Relaxed structures: Fm-3m NaCl(100) on P4/mmm K2PtCl4(111)

8 cells of NaCl(100) on 2 of K2PtCl4(111), with [01-1] along [01-1]; the film is strained by +2.7% and −0.6% in the plane and −0.2% along its normal. The learned potential PET-MAD placed the film on the substrate, for up to three pairs of terminations. DFT then relaxed up to 6 Å on each side of the interface, with the rest of the substrate held and the rest of the film rigid, and the same atoms of each slab alone.

The interface (104 Cl, 24 K, 56 Na and 12 Pt atoms), relaxed in r2SCAN+rVV10:
196
Lattice="8.063 0 0 3.9969 15.6049 0 0 0 50.4" pbc="T T F"
Cl 6.69 1.055 6.625
Cl 4.657 8.858 6.625
Cl 1.508 1.761 8.027
Cl 4.701 5.896 8.034
Pt 6.102 7.745 8.042
Cl 7.538 9.564 8.027
Cl 10.731 13.698 8.034
Pt 4.069 15.547 8.042
K 4.214 0.005 8.101
K 7.082 3.722 8.102
K 2.181 7.808 8.101
K 5.049 11.525 8.102
Cl 7.594 6.593 9.402
Cl 5.561 14.396 9.402
Cl 4.654 2.632 9.77
Cl 10.684 10.434 9.77
K 2.05 1.492 11.187
Pt 6.088 1.526 11.213
Cl 7.511 3.355 11.208
K 5.101 5.441 11.19
Cl 2.643 7.49 11.208
Pt 4.055 9.329 11.213
K 8.08 9.294 11.187
Cl 5.478 11.158 11.208
K 11.13 13.243 11.19
Cl 8.673 15.292 11.208
Cl 7.514 0.424 12.665
Cl 5.481 8.226 12.665
Cl 2.651 4.183 12.856
Cl 8.681 11.985 12.856
Cl 2.651 1.258 14.325
Pt 4.066 3.089 14.325
K 8.098 3.089 14.325
Cl 5.481 4.92 14.325
K 3.05 6.99 14.325
Cl 8.681 9.06 14.325
K 6.064 10.891 14.325
Pt 10.096 10.891 14.325
Cl 3.448 12.722 14.325
K 9.079 14.793 14.325
Cl 5.481 1.995 15.794
Cl 3.448 9.798 15.794
Cl 8.681 5.754 15.985
Cl 6.648 13.556 15.985
K 3.05 0.759 17.454
Cl 8.681 2.829 17.454
Pt 2.033 4.66 17.454
K 6.064 4.66 17.454
Cl 3.448 6.491 17.454
K 9.079 8.561 17.454
Cl 6.648 10.631 17.454
K 4.032 12.463 17.454
Pt 8.063 12.463 17.454
Cl 9.478 14.294 17.454
Cl 3.448 3.566 18.923
Cl 9.478 11.369 18.923
Cl 6.648 7.325 19.114
Cl 4.615 15.127 19.114
Pt 8.105 6.225 20.546
Cl 3.411 0.251 20.596
K 0.972 2.302 20.591
Cl 6.673 4.41 20.573
K 4.076 6.239 20.585
Cl 9.521 8.058 20.551
K 7.068 10.13 20.571
Cl 4.593 12.186 20.579
Pt 6.011 14.014 20.578
K 10.031 14.069 20.551
Cl 1.499 5.101 21.947
Cl 7.433 12.907 22.021
Cl 6.391 1.235 22.278
Cl 4.649 8.958 22.332
Pt 7.892 0.014 23.554
Pt 6.186 7.796 23.619
Cl 10.463 13.803 23.583
K 3.881 0.039 23.725
K 6.994 3.893 23.699
K 2.15 7.844 23.661
Cl 7.582 9.644 23.679
K 5.014 11.658 23.709
Cl 1.247 1.85 23.753
Cl 4.705 6.015 23.792
Cl 7.8 6.547 24.67
Cl 5.349 14.365 24.698
Na 4.735 6.127 26.907
Cl 2.644 8.098 26.872
Na 0.797 2.125 26.973
Cl 6.742 4.067 26.976
Cl 2.696 4.194 27.014
Na 8.617 9.999 27.044
Cl 10.762 11.895 27.015
Cl 6.664 11.971 26.994
Cl 6.715 0.289 27.089
Cl 2.927 0.314 27.156
Na 8.674 6.134 27.2
Na 8.799 13.857 27.17
Na 4.634 13.955 27.212
Na 4.739 2.279 27.29
Cl 6.606 8.142 27.312
Na 4.673 9.992 27.275
Cl 0.704 2.215 29.833
Na 2.695 4.171 29.834
Na 6.74 4.167 29.842
Cl 4.69 6.103 29.826
Na 2.686 8.056 29.826
Na 6.715 11.957 29.846
Na 2.733 0.275 29.892
Na 6.746 0.284 29.867
Cl 8.74 6.117 29.897
Cl 4.664 10.036 29.946
Cl 8.738 10.016 29.855
Na 10.732 11.959 29.866
Cl 4.699 13.919 29.898
Cl 8.738 13.899 29.894
Cl 4.737 2.241 29.954
Na 6.694 8.066 29.952
Cl 2.707 0.266 32.659
Cl 6.739 0.266 32.659
Na 0.687 2.216 32.659
Na 4.719 2.216 32.659
Cl 2.699 4.167 32.659
Cl 6.73 4.167 32.659
Na 4.71 6.118 32.659
Na 8.742 6.118 32.659
Cl 2.69 8.068 32.659
Cl 6.721 8.068 32.659
Na 4.702 10.019 32.659
Na 8.733 10.019 32.659
Cl 6.713 11.97 32.659
Cl 10.744 11.97 32.659
Na 4.693 13.92 32.659
Na 8.724 13.92 32.659
Na 2.707 0.266 35.43
Na 6.739 0.266 35.43
Cl 0.687 2.216 35.43
Cl 4.719 2.216 35.43
Na 2.699 4.167 35.43
Na 6.73 4.167 35.43
Cl 4.71 6.118 35.43
Cl 8.742 6.118 35.43
Na 2.69 8.068 35.43
Na 6.721 8.068 35.43
Cl 4.702 10.019 35.43
Cl 8.733 10.019 35.43
Na 6.713 11.97 35.43
Na 10.744 11.97 35.43
Cl 4.693 13.92 35.43
Cl 8.724 13.92 35.43
Cl 2.707 0.266 38.2
Cl 6.739 0.266 38.2
Na 0.687 2.216 38.2
Na 4.719 2.216 38.2
Cl 2.699 4.167 38.2
Cl 6.73 4.167 38.2
Na 4.71 6.118 38.2
Na 8.742 6.118 38.2
Cl 2.69 8.068 38.2
Cl 6.721 8.068 38.2
Na 4.702 10.019 38.2
Na 8.733 10.019 38.2
Cl 6.713 11.97 38.2
Cl 10.744 11.97 38.2
Na 4.693 13.92 38.2
Na 8.724 13.92 38.2
Na 2.718 0.271 40.989
Na 6.749 0.271 40.989
Cl 0.688 2.216 40.958
Cl 4.72 2.216 40.958
Na 2.709 4.173 40.989
Na 6.741 4.173 40.989
Cl 4.711 6.117 40.958
Cl 8.742 6.117 40.958
Na 2.701 8.074 40.989
Na 6.732 8.074 40.989
Cl 4.702 10.018 40.958
Cl 8.734 10.018 40.958
Na 6.723 11.975 40.989
Na 10.755 11.975 40.989
Cl 4.694 13.92 40.958
Cl 8.725 13.92 40.958
Na 0.69 2.216 43.688
Na 4.721 2.216 43.688
Na 4.713 6.117 43.688
Na 8.744 6.117 43.688
Na 4.704 10.018 43.688
Na 8.735 10.018 43.688
Na 4.695 13.92 43.688
Na 8.727 13.92 43.688
Cl 2.709 0.263 43.791
Cl 6.741 0.263 43.791
Cl 2.7 4.165 43.791
Cl 6.732 4.165 43.791
Cl 2.692 8.066 43.791
Cl 6.723 8.066 43.791
Cl 6.715 11.967 43.791
Cl 10.746 11.967 43.791

The strained slab of Fm-3m NaCl(100) alone (56 Cl and 56 Na atoms), relaxed in r2SCAN+rVV10:
112
Lattice="8.063 0 0 3.9969 15.6049 0 0 0 30.24" pbc="T T F"
Cl 2.708 0.26 6.764
Cl 6.741 0.264 6.763
Cl 2.696 4.164 6.766
Cl 6.729 4.164 6.769
Cl 2.689 8.065 6.768
Cl 6.72 8.066 6.758
Cl 6.715 11.966 6.766
Cl 10.745 11.966 6.766
Na 0.691 2.211 6.871
Na 4.716 2.215 6.871
Na 4.705 6.112 6.872
Na 8.738 6.116 6.871
Na 4.704 10.014 6.871
Na 8.73 10.019 6.869
Na 4.691 13.917 6.87
Na 8.729 13.915 6.867
Na 2.706 0.263 9.556
Na 6.742 0.265 9.555
Cl 0.687 2.215 9.593
Cl 4.717 2.215 9.59
Na 2.695 4.167 9.557
Na 6.729 4.166 9.555
Cl 4.707 6.117 9.594
Cl 8.737 6.117 9.593
Na 2.689 8.068 9.555
Na 6.717 8.066 9.556
Cl 4.701 10.017 9.592
Cl 8.729 10.018 9.593
Na 6.716 11.969 9.556
Na 10.741 11.967 9.558
Cl 4.693 13.919 9.594
Cl 8.726 13.921 9.592
Cl 2.707 0.268 12.35
Cl 6.738 0.268 12.35
Na 0.687 2.218 12.35
Na 4.718 2.218 12.35
Cl 2.698 4.169 12.35
Cl 6.73 4.169 12.35
Na 4.71 6.119 12.35
Na 8.741 6.119 12.35
Cl 2.69 8.07 12.35
Cl 6.721 8.07 12.35
Na 4.701 10.021 12.35
Na 8.732 10.021 12.35
Cl 6.712 11.971 12.35
Cl 10.744 11.971 12.35
Na 4.692 13.922 12.35
Na 8.724 13.922 12.35
Na 2.707 0.268 15.121
Na 6.738 0.268 15.121
Cl 0.687 2.218 15.121
Cl 4.718 2.218 15.121
Na 2.698 4.169 15.121
Na 6.73 4.169 15.121
Cl 4.71 6.119 15.121
Cl 8.741 6.119 15.121
Na 2.69 8.07 15.121
Na 6.721 8.07 15.121
Cl 4.701 10.021 15.121
Cl 8.732 10.021 15.121
Na 6.712 11.971 15.121
Na 10.744 11.971 15.121
Cl 4.692 13.922 15.121
Cl 8.724 13.922 15.121
Cl 2.707 0.268 17.891
Cl 6.738 0.268 17.891
Na 0.687 2.218 17.891
Na 4.718 2.218 17.891
Cl 2.698 4.169 17.891
Cl 6.73 4.169 17.891
Na 4.71 6.119 17.891
Na 8.741 6.119 17.891
Cl 2.69 8.07 17.891
Cl 6.721 8.07 17.891
Na 4.701 10.021 17.891
Na 8.732 10.021 17.891
Cl 6.712 11.971 17.891
Cl 10.744 11.971 17.891
Na 4.692 13.922 17.891
Na 8.724 13.922 17.891
Cl 0.688 2.218 20.649
Cl 4.719 2.218 20.649
Cl 4.71 6.119 20.649
Cl 8.742 6.119 20.649
Cl 4.702 10.02 20.649
Cl 8.733 10.02 20.649
Cl 4.693 13.921 20.649
Cl 8.725 13.921 20.649
Na 2.717 0.273 20.68
Na 6.749 0.273 20.68
Na 2.709 4.174 20.68
Na 6.74 4.174 20.68
Na 2.7 8.076 20.68
Na 6.732 8.076 20.68
Na 6.723 11.977 20.68
Na 10.755 11.977 20.68
Na 0.689 2.218 23.379
Na 4.721 2.218 23.379
Na 4.712 6.119 23.379
Na 8.743 6.119 23.379
Na 4.703 10.02 23.379
Na 8.735 10.02 23.379
Na 4.695 13.921 23.379
Na 8.726 13.921 23.379
Cl 2.709 0.265 23.482
Cl 6.74 0.265 23.482
Cl 2.7 4.166 23.482
Cl 6.731 4.166 23.482
Cl 2.691 8.068 23.482
Cl 6.723 8.068 23.482
Cl 6.714 11.969 23.482
Cl 10.746 11.969 23.482
